Relaxed structures: Sb3Si on amorphous ZrO2

The learned potential PET-MAD made the oxide and the electrode by melting and quenching. DFT then relaxed the atoms toward forces of 0.1 eV/Å.

A periodic stack of oxide and electrode (O84Sb36Si12Zr42), relaxed in r2SCAN:
174
Lattice="10.5 0 0 0 10.5 0 0 0 28.1088" pbc="T T T"
Zr 3.454 2.604 0.11
Zr 1.138 5.947 0.238
Zr 9.435 9.365 0.598
O 8.055 7.673 0.659
Zr 10.075 2.381 0.806
Zr 6.8 1.105 0.939
O 0.502 4.241 1.089
O 0.286 7.75 1.051
O 5.076 8.155 1.096
O 0.277 0.394 1.186
O 3.57 0.587 1.228
O 5.304 2.786 1.177
O 8.038 2.856 1.359
Zr 6.765 4.48 1.723
O 4.896 5.664 1.73
O 7.706 9.909 1.694
O 2.654 2.747 2.043
O 2.639 8.876 1.984
O 2.135 6.082 2.104
Zr 7.122 8.036 2.347
Zr 1.926 0.3 2.442
Zr 3.848 7.261 2.598
O 7.63 6.004 2.762
O 5.961 0.967 2.941
O 0.029 2.474 2.883
Zr 0.769 7.621 3.046
Zr 1.385 4.13 3.106
Zr 4.438 2.455 3.241
O 9.025 8.107 3.267
O 0.045 5.73 3.506
O 6.01 3.88 3.562
O 0.684 9.639 3.608
O 5.5 7.786 3.711
O 8.635 0.703 3.95
O 2.987 0.99 4.042
O 3.297 4.127 4.099
O 2.516 7.429 4.226
Zr 8.856 6.262 4.53
Zr 6.689 0.661 4.843
Zr 9.632 2.365 4.815
O 8.639 4.301 4.856
O 0.949 3.48 5.026
Zr 9.624 9.681 4.974
O 5.1 2.143 5.208
O 7.585 9.22 5.297
O 10.399 7.65 5.382
Zr 6.558 3.986 5.477
O 7 6.209 5.564
O 5.111 9.961 5.622
O 7.634 2.272 5.695
Zr 5.835 7.959 5.756
O 10.256 0.817 5.911
Zr 3.335 0.465 6.004
Zr 2.794 3.907 6.053
Zr 2.123 7.486 6.183
O 4.12 7.371 6.417
O 2.118 9.497 6.431
O 1.931 5.535 6.714
O 4.92 4.424 6.771
O 2.724 2.132 6.896
Sb 6.97 0.475 8.185
Sb 8.352 4.443 8.491
Sb 5.296 5.194 8.667
Sb 6.762 8.074 8.706
Sb 4.228 0.437 9.048
Sb 0.054 10.326 9.112
Sb 0.439 2.841 9.188
Sb 2.459 6.428 9.363
Sb 9.581 7.035 9.418
Si 8.331 0.708 10.327
Sb 4.941 2.904 10.486
Si 5.207 9.111 10.53
Sb 8.701 3.18 11.085
Sb 2.311 4.019 11.06
Si 0.99 9.407 11.38
Sb 3.176 7.905 11.687
Si 6.97 10.026 11.808
Si 9.957 7.696 12.054
Sb 4.934 5.51 12.365
Sb 1.738 1.009 12.616
Sb 5.644 1.199 13.171
Si 8.115 8.548 13.185
Sb 9.612 1.528 13.701
Si 6.37 7.186 13.931
Sb 1.021 6.686 14.035
Sb 4.203 3.738 14.598
Sb 4.936 9.326 14.741
Sb 7.111 3.528 14.766
Si 9.059 9.781 14.988
Sb 2.445 0.11 15.166
Si 0.649 8.823 15.571
Sb 0.811 2.975 15.672
Sb 3.759 6.203 15.953
Sb 9.862 5.422 16.102
Sb 6.694 6.14 16.279
Si 7.76 10.287 16.933
Si 7.201 2.138 16.971
Si 5.472 9.824 17.262
Sb 4.705 1.866 17.951
Sb 1.02 8.774 18.184
Sb 0.682 2.049 18.367
Sb 3.712 5.479 18.645
Sb 0.822 5.808 18.643
Sb 8.651 3.409 18.704
Sb 8.884 9.409 19.146
Sb 7.36 6.951 19.158
Sb 4.748 8.215 19.21
Sb 6.852 1.477 19.905
O 6.562 3.075 21.182
O 4.789 5.514 21.518
O 5.58 0.402 21.7
O 8.513 5.375 21.755
O 1.151 7.376 21.791
O 3.528 2.252 21.856
O 1.99 4.917 21.992
Zr 0.047 5.637 22.044
Zr 6.688 6.43 22.044
O 8.268 1.387 22.116
O 10.393 3.48 22.248
Zr 4.984 3.586 22.329
O 7.112 8.338 22.258
Zr 3.22 6.678 22.45
O 1.582 0.715 22.459
Zr 8.318 3.328 22.506
O 3.071 8.911 22.506
Zr 0.913 9.31 22.479
Zr 3.818 0.29 22.686
Zr 7.232 10.29 22.739
Zr 1.819 2.958 22.88
O 9.442 9.466 22.868
O 6.606 4.671 23.343
O 5.105 7.101 23.354
O 3.543 4.069 23.714
O 5.748 2.432 24.032
O 10.255 5.824 23.955
O 5.456 10.088 24.13
O 2.76 6.583 24.365
O 3.225 1.094 24.489
O 8.719 3.153 24.503
O 0.898 8.824 24.465
O 7.84 0.179 24.775
O 1.339 3.303 24.91
Zr 5.659 8.149 24.909
Zr 9.351 9.263 24.897
O 7.743 7.929 24.989
Zr 6.279 4.099 25.354
O 10.309 0.556 25.53
Zr 2.979 4.658 25.546
Zr 9.967 4.705 25.618
Zr 5.172 1.165 25.65
O 7.927 5.259 25.653
O 4.879 5.573 25.781
Zr 2.146 7.908 25.85
O 3.947 8.803 25.847
Zr 1.738 0.978 26.005
Zr 8.642 1.709 25.97
O 4.325 3.092 26.218
O 1.373 5.841 26.247
O 6.755 2.358 26.473
O 9.441 8.611 26.843
O 3.612 0.877 26.946
Zr 7.998 6.912 26.903
O 6.018 7.587 26.851
O 9.69 3.125 26.97
O 1.815 9.65 26.985
O 9.742 5.871 27.323
O 5.78 0.098 27.592
O 1.517 2.147 27.617
O 2.953 7.346 27.748
O 3.119 4.692 27.782
O 8.664 0.812 27.906
Zr 4.821 6.234 27.866
O 6.667 5.267 27.953
Zr 3.818 9.511 28.067

A periodic stack of oxide and electrode (O84Sb36Si12Zr42), relaxed in r2SCAN:
174
Lattice="10.5 0 0 0 10.5 0 0 0 28.2839" pbc="T T T"
Zr 7.114 5.507 0.255
O 6.187 9.532 0.264
Zr 7.479 0.733 0.439
Zr 2.226 2.798 0.394
O 3.198 0.958 0.59
Zr 9.584 3.098 0.64
O 0.828 4.382 0.974
O 3.119 6.251 1.188
O 0.319 6.999 1.358
Zr 9.245 8.52 1.367
O 0.462 1.891 1.531
O 8.788 4.901 1.535
O 7.954 2.483 1.641
Zr 2.229 8.238 1.646
O 6.033 4.845 1.918
O 5.933 0.919 1.978
O 0.566 9.444 1.972
O 3.459 3.052 2.147
O 8.57 10.387 2.202
O 3.686 9.503 2.358
Zr 4.02 1.109 2.556
Zr 3.982 4.993 2.597
O 8.132 7.476 2.59
Zr 0.188 5.46 2.773
Zr 0.075 0.605 3.087
Zr 7.545 4.037 3.111
O 2.066 1.044 3.525
O 2.394 7.633 3.543
O 1.929 4.819 3.627
O 6.157 9.251 3.643
O 4.745 6.556 3.665
Zr 7.173 0.572 3.779
O 6.346 2.657 3.871
O 9.03 1.642 4.028
O 9.46 4.35 3.966
Zr 4.306 8.584 4.187
O 10.448 6.79 4.32
Zr 7.368 7.781 4.442
O 4.442 0.659 4.556
O 4.258 4.08 4.554
O 7.217 5.553 4.624
O 8.364 9.539 4.794
O 0.428 10.245 5.024
Zr 2.339 0.603 5.457
Zr 2.199 3.962 5.494
Zr 1.663 7.177 5.488
O 0.818 2.423 5.618
Zr 5.18 5.695 5.623
O 2.955 9.105 5.613
Zr 5.361 2.469 5.69
O 5.641 7.69 5.677
O 7.063 1.315 5.815
Zr 9.28 5.479 5.758
Zr 9.25 2.021 6.026
O 3.201 5.926 6.101
O 0.768 5.25 6.213
O 8.523 7.337 6.184
O 3.316 2.305 6.268
Zr 9.619 9.224 6.362
O 8.764 3.806 6.685
O 5.743 4.105 6.711
O 0.667 8.102 6.873
O 9.413 0.499 7.263
Sb 1.498 0.547 8.532
Sb 4.748 8.477 9.017
Sb 0.76 3.294 9.209
Sb 4.179 0.858 9.288
Sb 8.713 8.609 9.393
Sb 3.51 4.395 9.581
Sb 6.822 4.534 9.665
Sb 9.44 5.817 9.721
Sb 8.047 1.86 10.045
Sb 2.751 7.147 10.574
Sb 0.603 9.467 10.708
Si 6.586 8.977 10.888
Si 6.522 0.639 11.898
Sb 10.228 2.638 11.875
Sb 3.876 0.798 12.115
Si 6.953 5.185 12.209
Si 9.329 5.12 12.278
Sb 3.104 3.599 12.383
Si 6.394 7.442 12.605
Sb 0.135 7.118 13.528
Sb 3.893 7.729 13.519
Sb 5.51 3.796 13.898
Sb 7.873 0.468 14.134
Sb 8.014 8.06 14.472
Sb 1.391 0.032 14.769
Sb 9.609 3.77 15.204
Si 4.571 5.849 15.2
Sb 5.71 0.821 16.009
Si 0.273 5.993 15.959
Sb 3.706 9.306 15.979
Sb 1.552 2.574 16.083
Si 6.628 6.373 16.172
Sb 2.679 5.292 16.959
Sb 10.057 10.171 16.982
Sb 7.403 4 17.085
Si 9.564 6.874 17.835
Si 7.334 7.723 17.899
Si 6.529 9.892 18.088
Sb 10.282 2.048 18.64
Sb 3.532 1.507 18.829
Sb 0.6 8.539 19.044
Sb 3.314 7.227 19.138
Sb 8.726 4.962 19.418
Si 4.506 9.63 19.367
Sb 5.945 2.873 19.786
Sb 7.818 0.728 19.916
Sb 6.329 6.522 19.966
Sb 1.544 1.44 20.824
O 4.658 9.658 21.037
O 8.195 8.575 21.312
O 1.412 4.961 21.43
O 5.857 2.894 21.941
Zr 10.007 8.378 21.964
O 9.035 3.229 22.129
Zr 2.629 6.376 22.087
O 1.707 8.191 22.109
Zr 6.441 9.106 22.138
O 10.045 10.298 22.413
O 9.497 6.281 22.545
Zr 10.493 4.476 22.735
Zr 3.143 9.613 22.777
O 4.184 7.578 22.866
O 7.283 0.144 23.217
O 3.049 1.273 23.235
Zr 4.242 2.893 23.165
O 3.778 4.935 23.248
Zr 7.513 3.233 23.378
O 6.843 7.684 23.47
O 4.942 9.929 23.609
O 6.632 5.076 23.68
O 1.41 6.121 23.842
O 9.776 8.404 24.12
Zr 9.148 10.471 24.167
Zr 5.341 6.497 24.289
O 0.955 3.49 24.395
Zr 8.5 6.448 24.393
O 5.728 2.366 24.505
O 8.982 4.386 24.471
O 2.036 9.658 24.519
O 8.291 1.911 24.765
Zr 6.06 0.237 25.05
O 3.414 3.07 25.104
Zr 2.491 4.909 25.128
O 0.117 0.946 25.153
Zr 2.135 1.312 25.172
Zr 1.149 7.873 25.244
O 3.12 7.087 25.493
O 7.762 9.725 25.599
O 10.045 6.481 25.725
Zr 9.821 2.83 25.797
O 7.007 6.779 25.757
O 4.596 5.217 25.885
O 3.777 0.734 26.135
O 5.347 9.108 26.174
Zr 5.165 3.144 26.557
O 1.3 2.409 26.899
O 1.925 5.363 26.994
O 6.046 1.261 27.147
Zr 7.134 8.411 27.071
O 9.622 4.318 27.217
O 0.939 7.947 27.188
O 6.754 4.053 27.303
O 8.93 1.812 27.524
Zr 3.757 6.548 27.472
Zr 0.092 6.087 27.694
Zr 4.421 10.153 27.777
O 3.872 3.685 27.914
O 5.692 6.818 28.054
O 8.531 7.012 28.118
O 3.345 8.472 28.12
O 8.612 9.583 28.058

A periodic stack of oxide and electrode (O84Sb36Si12Zr42), relaxed in r2SCAN:
174
Lattice="10.5 0 0 0 10.5 0 0 0 28.0425" pbc="T T T"
Zr 4.454 1.071 0.189
O 2.853 2.631 0.182
O 5.475 5.872 0.217
Zr 7.494 9.92 0.183
O 9.429 3.684 0.303
Zr 7.539 2.609 0.355
Zr 3.77 4.594 0.354
O 5.431 3.017 0.557
O 1.466 8.625 0.588
O 0.707 1.262 0.844
O 8.646 1.032 0.997
O 9.445 9.233 0.958
O 3.027 0.158 1.161
O 2.73 6.19 1.153
O 7.786 6.437 1.229
O 6.2 0.697 1.307
O 0.04 6.267 1.695
Zr 5.805 7.196 1.704
O 1.192 3.806 1.757
O 4.441 8.625 1.938
O 7.085 8.831 2.098
Zr 2.27 2.009 2.205
O 7.531 3.489 2.218
Zr 9.612 4.272 2.322
Zr 2.417 9.043 2.338
O 3.829 4.184 2.445
Zr 9.905 0.354 2.485
Zr 9.028 7.596 2.484
O 4.275 1.611 2.588
Zr 5.663 3.028 2.955
Zr 2.134 5.348 3.01
O 1.445 0.337 3.132
Zr 5.454 10.241 3.071
O 9.974 2.391 3.226
O 0.051 8.851 3.235
O 8.643 5.669 3.43
O 5.767 6.533 3.539
O 2.337 7.344 3.604
O 6.416 1.34 3.958
O 3.659 9.918 3.972
O 0.365 4.763 4.102
O 8.861 0.068 4.178
O 2.208 2.554 4.269
O 8.568 7.793 4.595
O 5.46 3.738 4.825
O 6.199 9.367 4.855
O 2.875 5.279 4.976
Zr 0.177 2.841 5.149
Zr 2.442 0.515 5.171
Zr 6.202 7.357 5.247
Zr 9.305 5.86 5.297
Zr 10.129 9.158 5.363
Zr 7.426 0.343 5.58
Zr 2.492 7.231 5.617
O 0.421 0.893 5.653
O 1.757 9.162 5.775
O 9.043 3.869 5.886
O 0.316 7.083 5.868
Zr 3.576 3.544 5.962
O 7.329 5.899 6.144
O 4.424 7.391 6.087
O 3.668 1.557 6.277
Zr 6.732 3.847 6.472
O 1.518 3.538 6.602
O 8.684 9.672 6.63
O 7.13 1.949 6.68
O 4.943 4.045 7.299
Sb 1.101 3.889 8.577
Sb 5.687 8.912 8.781
Sb 0.876 10.066 8.936
Sb 2.737 6.212 9.006
Sb 9.508 7.13 9.205
Sb 8.837 0.869 9.332
Sb 7.554 5.036 9.322
Sb 2.688 1.69 9.459
Si 5.378 6.465 9.715
Si 7.92 9.044 10.15
Sb 5.285 3.097 11.093
Sb 4.133 9.438 11.234
Si 1.79 5.108 11.265
Si 1.185 2.66 11.495
Sb 1.224 9.613 11.777
Sb 9.27 1.805 11.995
Sb 10.475 6.917 11.993
Si 5.566 7.27 11.965
Sb 7.738 4.312 12.11
Si 7.75 8.007 12.288
Si 3.586 4.393 12.596
Sb 5.736 0.824 12.681
Si 4.514 6.151 13.714
Sb 1.924 3.019 13.958
Sb 2.463 7.62 14.224
Sb 7.755 9.27 14.586
Sb 4.181 1.488 15.023
Sb 0.1 9.612 15.181
Sb 6.022 5.15 15.559
Sb 9.522 5.286 15.606
Sb 4.461 9.143 15.581
Si 7.674 7.14 16.06
Sb 7.378 1.734 16.278
Sb 10.284 1.644 16.39
Sb 1.71 5.93 16.389
Sb 3.061 2.834 17.716
Sb 0.765 8.349 17.874
Si 9.382 4.663 18.143
Sb 3.737 8.318 18.233
Si 6.898 0.189 18.352
Si 7.415 3.352 18.386
Sb 5.106 4.827 18.354
Sb 7.057 8.014 18.494
Sb 4.376 0.474 19.015
Sb 0.044 0.911 19.245
Sb 9.495 6.818 19.533
Sb 0.929 3.677 19.561
Sb 7.95 1.589 20.254
O 1.724 6.767 21.091
O 4.09 4.9 21.518
O 2.602 10.024 21.554
O 4.954 1.732 21.743
O 6.996 4.231 21.745
O 10.078 8.898 21.787
O 6.62 9.782 21.771
Zr 4.618 10.268 21.948
Zr 3.3 6.562 22.257
Zr 0.889 10.449 22.276
Zr 5.16 3.537 22.433
Zr 0.305 6.988 22.44
O 9.797 5.138 22.529
O 4.614 8.084 22.491
O 7.16 7.031 22.711
Zr 8.152 9.049 22.71
O 1.323 1.969 22.85
Zr 7.852 5.157 23.186
Zr 0.43 3.622 23.443
O 9.152 0.195 23.543
O 1.677 5.255 23.495
O 1.86 7.834 23.498
O 4.109 0.217 23.928
O 9.413 7.621 23.925
O 3.905 3.123 24.137
O 6.26 4.272 24.134
O 4.171 6.048 24.143
Zr 5.709 7.355 24.207
O 1.449 10.329 24.166
O 9.147 3.178 24.273
O 6.637 1.534 24.463
O 7.066 9.098 24.576
Zr 2.644 1.462 24.75
Zr 8.633 1.332 25.075
Zr 2.376 8.707 25.241
O 1.489 3.219 25.294
Zr 2.759 5.01 25.287
O 7.307 6.419 25.303
O 4.477 8.582 25.292
Zr 5.585 10.383 25.421
Zr 5.715 3.104 25.633
Zr 8.893 8.03 25.8
O 4.385 1.534 26.149
O 2.411 6.86 26.171
O 0.468 8.448 26.288
O 2.221 0.046 26.431
O 10.299 1.6 26.447
O 4.309 4.398 26.421
O 8.937 10.01 26.458
O 7.13 1.279 26.823
O 7.222 3.954 26.79
O 9.536 6.417 26.986
O 1.717 4.809 27.268
O 7.351 8.055 27.283
Zr 7.478 5.916 27.351
O 5.432 9.928 27.363
Zr 0.359 10.233 27.403
Zr 0.75 3.003 27.622
Zr 1 6.796 27.826

A periodic stack of oxide and electrode (O84Sb36Si12Zr42), relaxed in r2SCAN:
174
Lattice="10.5 0 0 0 10.5 0 0 0 27.9209" pbc="T T T"
Zr 6.925 1.898 0.147
O 8.816 3.219 0.135
Zr 7.91 5.421 0.08
O 8.363 0.18 0.199
Zr 4.272 6.554 0.226
Zr 4.223 10.025 0.334
O 2.431 6.045 0.674
O 0.121 1.481 0.965
O 8.441 7.393 1.119
O 0.506 4.021 1.28
O 3.672 8.318 1.349
O 0.203 9.235 1.297
O 5.288 1.218 1.422
O 2.825 0.585 1.457
O 6.007 9.182 1.674
O 3.18 3.795 1.871
O 5.401 6.258 1.94
O 0.438 6.735 1.897
O 8.092 4.768 2.037
O 7.611 1.933 2.152
Zr 9.359 3.025 2.168
Zr 1.019 0.301 2.437
Zr 1.741 5.127 2.464
Zr 3.82 2.149 2.638
Zr 9.514 7.883 2.835
Zr 6.719 0.222 2.952
Zr 4.723 7.969 3.099
O 8.488 9.685 3.142
Zr 6.635 5.214 3.337
O 10.164 1.53 3.476
O 2.995 6.572 3.592
O 2.195 1.541 3.765
O 5.165 3.776 3.842
O 10.312 4.115 3.75
O 8.012 6.776 3.94
O 0.475 9.401 3.988
O 5.091 1.157 4.064
O 3.386 9.12 4.237
O 5.987 9.175 4.31
O 2.37 4.143 4.443
O 0.069 6.823 4.467
O 5.48 6.51 4.608
O 7.597 1.155 4.764
O 7.667 4.101 4.759
Zr 1.769 7.949 4.829
Zr 0.835 2.696 4.881
Zr 9.298 0.075 4.99
Zr 3.888 5.193 5.136
Zr 6.178 2.516 5.324
Zr 9.268 5.408 5.274
Zr 7.029 7.802 5.775
Zr 4.605 10.081 5.781
O 10.363 1.382 6.028
O 8.475 9.089 5.974
O 2.806 6.605 6.18
O 0.147 4.319 6.402
O 5.207 4.134 6.461
O 5.389 1.22 6.601
O 8.096 6.291 6.564
O 5.465 8.624 6.743
Sb 2.179 1.791 7.624
Sb 1.53 8.663 7.569
Si 1.149 4.251 7.771
Si 2.762 6.058 7.825
Si 4.812 4.793 7.992
Sb 8.159 3.182 8.849
Sb 0.049 0.197 8.883
Sb 6.973 5.927 9.191
Sb 4.309 2.559 9.29
Sb 4.16 9.588 9.457
Sb 7.065 9.557 9.629
Si 10.433 4.104 9.775
Sb 10.195 6.706 10.034
Sb 3.251 6.853 10.443
Sb 6.956 1.688 10.988
Si 0.938 0.364 11.351
Si 0.764 2.725 11.54
Sb 5.723 5.784 11.72
Sb 3.37 2.944 11.965
Sb 3.439 10.486 12.1
Sb 6.66 8.447 12.225
Sb 9.242 7.278 12.675
Si 10.2 9.78 13.041
Sb 9.309 3.486 13.135
Sb 8.226 0.874 13.465
Sb 1.34 6.139 14.42
Si 0.393 9.612 15.323
Sb 3.78 1.021 15.401
Sb 5.492 5.272 15.503
Sb 4.731 8.61 15.502
Sb 2.865 4.12 15.608
Sb 9.451 5.027 15.686
Sb 6.299 2.387 15.794
Si 2.143 8.12 15.925
Sb 8.813 8.143 16.055
Sb 0.384 1.325 16.774
Sb 7.529 10.481 17.278
Si 3.085 1.632 17.907
Si 2.107 3.881 18.121
Sb 5.998 5.295 18.349
Si 1.988 7.877 18.258
Sb 5.641 8.576 18.319
Sb 10.017 4.248 18.464
Sb 5.711 2.338 18.601
Sb 9.91 7.592 18.744
Sb 9.694 0.124 19.109
Sb 3.334 5.809 19.335
Sb 3.314 9.921 19.331
O 5.727 7.443 21.347
O 7.636 2.334 21.395
O 0.997 3.081 21.43
O 8.059 5.727 21.415
O 0.873 10.024 21.366
O 3.257 1.362 21.717
O 0.568 6.638 21.697
O 6.028 10.289 21.68
Zr 7.863 0.412 21.864
O 5.188 4.325 21.937
O 3.187 8.162 22.005
Zr 7.24 4.045 22.171
Zr 1.141 1.304 22.325
Zr 4.334 6.444 22.324
Zr 7.472 7.314 22.294
Zr 0.619 4.797 22.381
Zr 1.19 8.427 22.41
Zr 4.166 10.095 22.445
O 8.68 9.009 22.473
Zr 3.817 3.019 22.752
O 2.745 4.91 22.831
O 9.7 1.228 22.944
O 9.218 4.178 23.265
O 6.062 6.363 23.621
O 2.373 10.007 23.661
O 7.463 0.421 23.918
O 4.595 1.317 23.896
O 2.02 2.383 23.877
O 6.89 3.307 24.018
O 8.549 7.061 24.189
O 0.77 5.412 24.345
O 3.631 7.029 24.33
O 0.478 8.526 24.328
O 4.98 9.18 24.26
Zr 8.713 2.159 24.511
Zr 9.026 9.146 24.627
O 4.098 3.748 24.678
Zr 2.673 5.322 25.105
Zr 9.354 5.426 25.057
Zr 5.825 0.347 25.284
Zr 5.641 7.381 25.378
Zr 2.615 8.789 25.393
O 9.547 0.413 25.537
O 9.842 3.371 25.639
O 7.124 8.908 25.645
Zr 2.972 1.993 25.667
Zr 5.873 3.816 25.814
O 7.544 5.085 25.945
O 7.266 1.943 26.037
O 3.586 0.041 26.223
O 1.914 6.887 26.24
O 4.636 5.595 26.291
O 2.164 3.826 26.478
O 1.245 1.435 26.637
O 4.877 2.161 26.559
O 4.268 8.2 26.781
O 9.453 8.558 26.799
O 9.862 5.778 27.101
O 1.498 9.19 27.061
O 6.016 10.397 27.305
Zr 0.407 3.17 27.361
O 6.503 7.001 27.377
Zr 10.363 10.472 27.38
Zr 0.671 7.353 27.842
Zr 7.541 8.84 27.804
O 6.338 3.934 27.905

A periodic stack of oxide and electrode (O84Sb36Si12Zr42), relaxed in r2SCAN:
174
Lattice="10.5 0 0 0 10.5 0 0 0 27.7554" pbc="T T T"
Zr 2.235 2.837 0.032
Zr 2.138 8.534 0.11
Zr 9.88 0.731 0.325
O 0.647 9.711 0.423
Zr 7.63 3.259 0.616
O 3.583 4.392 0.566
Zr 10.048 5.885 0.646
O 3.876 6.918 0.9
O 3.455 1.5 1.032
O 1.199 6.928 1.03
O 5.99 9.931 1.051
O 1.042 4.313 1.205
O 6.534 7.369 1.249
O 0.884 1.765 1.534
O 3.248 9.418 1.54
O 6.172 2.035 1.626
O 6.147 4.676 1.634
O 8.702 9.705 1.7
O 8.896 4.558 1.78
O 8.742 1.823 1.871
Zr 2.584 5.611 1.921
O 9.288 7.047 2.211
Zr 4.851 8.288 2.193
Zr 7.226 0.344 2.536
Zr 2.423 0.636 2.581
Zr 7.503 6.169 2.7
Zr 10.332 3.005 2.896
Zr 5.511 3.393 3.199
O 3.665 4.566 3.34
O 3.064 7.169 3.395
Zr 9.604 8.698 3.388
O 0.929 9.645 3.354
O 4.002 2.007 3.592
O 5.667 6.889 3.554
O 5.842 9.537 3.604
O 0.611 4.681 3.786
O 1.505 2.022 3.988
O 7.247 4.473 3.953
O 3.364 10.108 4.063
O 6.465 1.658 4.179
O 8.406 10.161 4.224
O 8.005 7.514 4.301
O 9.494 2.181 4.584
O 0.403 7.446 4.809
Zr 4.265 6.122 4.913
Zr 2.118 8.676 4.91
Zr 4.769 0.651 5.04
Zr 2.924 3.323 5.103
Zr 6.379 8.316 5.237
O 5.025 4.103 5.256
O 4.205 8.14 5.539
Zr 0.444 5.509 5.562
Zr 7.951 1.167 5.741
O 2.575 5.398 5.727
Zr 0.585 1.41 5.884
Zr 7.19 4.652 5.954
O 6.1 6.416 6.101
O 1.538 10.142 6.067
O 6.359 10.224 6.125
O 3.614 1.78 6.177
O 9.089 5.215 6.171
O 1.176 3.314 6.251
O 7.24 2.811 6.643
O 9.501 0.748 6.835
Sb 1.711 7.261 8.189
Sb 4.677 7.629 8.693
Sb 3.291 5.006 9.065
Sb 4.559 0.781 9.184
Sb 1.664 0.796 9.324
Sb 10.056 4.645 9.387
Sb 8.509 2.1 9.451
Sb 7.512 6.145 9.566
Sb 8.578 8.905 9.79
Sb 5.881 3.272 9.899
Si 1.738 8.816 10.208
Si 3.881 8.483 11.021
Si 8.856 1.417 11.911
Sb 3.034 4.649 11.926
Sb 4.619 0.286 11.96
Sb 10.455 8.23 11.965
Sb 0.954 1.369 12.1
Sb 0.121 5.245 12.152
Sb 7.35 9.821 12.302
Sb 6.844 6.262 12.432
Si 6.287 3.737 12.474
Si 4.284 6.816 12.543
Sb 8.532 3.164 13.787
Si 1.14 10.388 14.34
Sb 5.889 2.149 14.459
Si 4.137 7.342 14.831
Sb 1.823 2.418 15.25
Si 2.028 8.333 15.343
Sb 9.33 0.127 15.444
Sb 8.798 7.818 15.6
Sb 0.95 5.768 15.75
Sb 6.004 8.88 15.717
Si 3.692 5.474 16.146
Sb 3.787 0.715 16.444
Si 5.345 3.812 16.386
Sb 7.611 4.961 16.61
Si 0.09 0.169 17.731
Sb 2.193 9.264 17.798
Sb 7.276 0.985 17.876
Sb 0.966 2.602 18.066
Si 9.105 7.811 18.211
Sb 5.305 8.512 18.52
Sb 4.764 2.45 18.553
Sb 3.859 6.068 18.647
Sb 0.748 6.249 18.625
Sb 8.741 3.243 18.653
Sb 7.115 6.265 19.073
Sb 9.018 9.952 19.648
O 2.803 0.822 20.978
O 3.357 7.926 21.266
O 2.328 4.701 21.419
O 10.305 7.166 21.409
O 0.271 2.949 21.535
O 7.705 1.658 21.57
O 5.248 5.306 21.717
Zr 2.261 2.51 21.792
O 8.903 4.764 21.843
Zr 0.406 5.32 21.917
O 7.221 7.514 21.885
Zr 3.424 9.722 22.049
O 5.459 10.23 21.984
Zr 7.072 5.585 22.321
Zr 3.582 6.175 22.255
Zr 8.971 2.782 22.495
O 4.123 2.736 22.58
Zr 5.97 1.661 22.727
O 1.5 9.822 22.864
Zr 0.102 8.377 22.95
O 8.831 9.332 23.039
O 7.024 3.493 23.133
O 1.662 6.799 23.113
Zr 6.674 8.915 23.101
O 4.888 7.912 23.622
O 0.48 4.46 23.806
O 1.967 2.092 23.878
O 6.991 0.372 23.967
O 3.276 5.19 24.071
O 3.65 10.149 24.108
O 9.544 1.754 24.245
O 6.95 5.859 24.323
O 10.091 7.004 24.432
O 5.423 2.328 24.617
Zr 3.617 3.265 24.666
Zr 8.769 10.358 24.841
Zr 1.833 0.27 24.903
O 8.706 4.187 25.005
Zr 1.503 5.919 24.992
O 0.173 9.65 25.028
Zr 6.701 3.804 25.231
O 7.635 8.46 25.201
Zr 4.284 8.582 25.442
Zr 10.41 3.229 25.511
Zr 8.568 6.354 25.514
O 4.915 4.551 25.94
O 1.898 3.964 25.993
O 2.615 7.332 26.053
O 5.562 9.964 26.33
O 3.59 2.019 26.375
O 10.393 5.427 26.442
O 0.872 1.523 26.533
O 2.87 9.829 26.469
O 5.581 7.401 26.607
O 6.568 2.347 26.875
O 8.412 10.416 26.887
O 7.268 4.946 27.053
O 9.314 2.742 27.281
O 8.704 7.26 27.345
Zr 7.143 8.704 27.336
Zr 5.09 1.07 27.45
Zr 5.259 5.615 27.608
